Relaxed structures: P63/mmc Li3P(0001) on R-3m RbTbSe2(0001)

2 cells of Li3P(0001) on 2 of RbTbSe2(0001), with [11-20] along [11-20]; the film is strained by −0.1% and −0.1% in the plane and +0.1% along its normal. The learned potential PET-MAD placed the film on the substrate, for up to three pairs of terminations. DFT then relaxed up to 6 Å on each side of the interface, with the rest of the substrate held and the rest of the film rigid, and the same atoms of each slab alone.

The interface (36 Li, 12 P, 6 Rb, 12 Se and 6 Tb atoms), relaxed in r2SCAN+rVV10:
72
Lattice="-2.1075 3.6503 0 -6.3226 -3.6503 0 0 0 60.48" pbc="T T F"
Rb -4.235 -0.016 7.479
Se -6.332 -1.223 9.593
Se -4.208 2.437 9.584
Tb -4.236 -2.446 11.146
Tb -2.094 1.222 11.131
Se -4.215 0 12.702
Se 0 0 12.702
Rb -6.323 -1.217 15.087
Rb -2.108 -1.217 15.087
Se -4.215 -2.434 17.472
Se -2.108 1.217 17.472
Tb -4.215 0 19.037
Tb 0 0 19.037
Se -6.323 -1.217 20.602
Se -2.108 -1.217 20.602
Rb -4.215 -2.434 22.987
Rb -2.108 1.217 22.987
Se -8.346 0.048 25.376
Se -4.105 0.063 25.406
Tb -6.199 -1.147 26.921
Tb -4.107 2.495 26.968
Se -1.935 1.316 28.448
Se -6.264 1.249 28.588
Li -6.936 -1.598 30.478
Rb -3.756 0.253 30.768
Li -6.693 0.985 32.165
P -6.729 -1.469 32.946
Li -2.663 3.311 32.903
P -4.751 2.108 33.338
Li -4.675 -0.282 33.585
Li -2.556 0.941 34.189
Li -6.76 0.948 34.516
Li -6.827 -1.525 35.667
Li -4.555 2.22 35.726
Li -4.617 -0.249 36.895
P -2.502 0.972 36.934
P -6.747 0.954 36.954
Li -2.515 3.398 37.012
Li -6.726 -1.467 38.196
Li -4.618 2.183 38.196
Li -6.726 0.967 39.462
Li -2.511 0.967 39.462
P -6.726 -1.467 40.715
Li -4.618 -0.25 40.715
P -4.618 2.183 40.715
Li -2.511 3.4 40.715
Li -6.726 0.967 41.968
Li -2.511 0.967 41.968
Li -6.726 -1.467 43.234
Li -4.618 2.183 43.234
Li -4.618 -0.25 44.488
P -6.726 0.967 44.488
P -2.511 0.967 44.488
Li -2.511 3.4 44.488
Li -6.726 -1.467 45.74
Li -4.618 2.183 45.74
Li -6.726 0.967 47.007
Li -2.511 0.967 47.007
P -6.726 -1.467 48.26
Li -4.618 -0.25 48.26
P -4.618 2.183 48.26
Li -2.511 3.4 48.26
Li -6.727 0.965 49.496
Li -2.512 0.965 49.496
Li -6.726 -1.469 50.735
Li -4.618 2.182 50.735
Li -4.617 -0.253 51.909
Li -2.509 3.398 51.909
P -6.726 0.961 52.023
P -2.511 0.961 52.023
Li -6.725 -1.469 53.156
Li -4.617 2.181 53.156

The strained slab of P63/mmc Li3P(0001) alone (36 Li and 12 P atoms), relaxed in r2SCAN+rVV10:
48
Lattice="-2.1075 3.6503 0 -6.3226 -3.6503 0 0 0 34.56" pbc="T T F"
Li -6.408 1.142 6.707
Li -2.193 1.142 6.707
P -6.405 -1.29 7.826
P -4.298 2.36 7.826
Li -4.299 -0.075 7.921
Li -2.192 3.576 7.921
Li -6.407 1.142 9.133
Li -2.192 1.142 9.133
Li -6.407 -1.291 10.365
Li -4.299 2.359 10.365
Li -4.3 -0.074 11.621
P -6.409 1.142 11.624
P -2.194 1.142 11.624
Li -2.192 3.576 11.621
Li -6.407 -1.291 12.859
Li -4.299 2.36 12.859
Li -6.407 1.143 14.126
Li -2.192 1.143 14.126
P -6.407 -1.291 15.379
Li -4.299 -0.074 15.379
P -4.299 2.36 15.379
Li -2.192 3.577 15.379
Li -6.407 1.143 16.632
Li -2.192 1.143 16.632
Li -6.407 -1.291 17.898
Li -4.299 2.36 17.898
Li -4.299 -0.074 19.151
P -6.407 1.143 19.151
P -2.192 1.143 19.151
Li -2.192 3.577 19.151
Li -6.407 -1.291 20.404
Li -4.299 2.36 20.404
Li -6.407 1.143 21.671
Li -2.192 1.143 21.671
P -6.407 -1.291 22.924
Li -4.299 -0.074 22.924
P -4.299 2.36 22.924
Li -2.192 3.577 22.924
Li -6.408 1.142 24.16
Li -2.193 1.142 24.16
Li -6.407 -1.292 25.398
Li -4.299 2.358 25.398
Li -4.298 -0.076 26.572
Li -2.19 3.574 26.572
P -6.407 1.138 26.686
P -2.192 1.138 26.686
Li -6.406 -1.293 27.82
Li -4.299 2.358 27.82
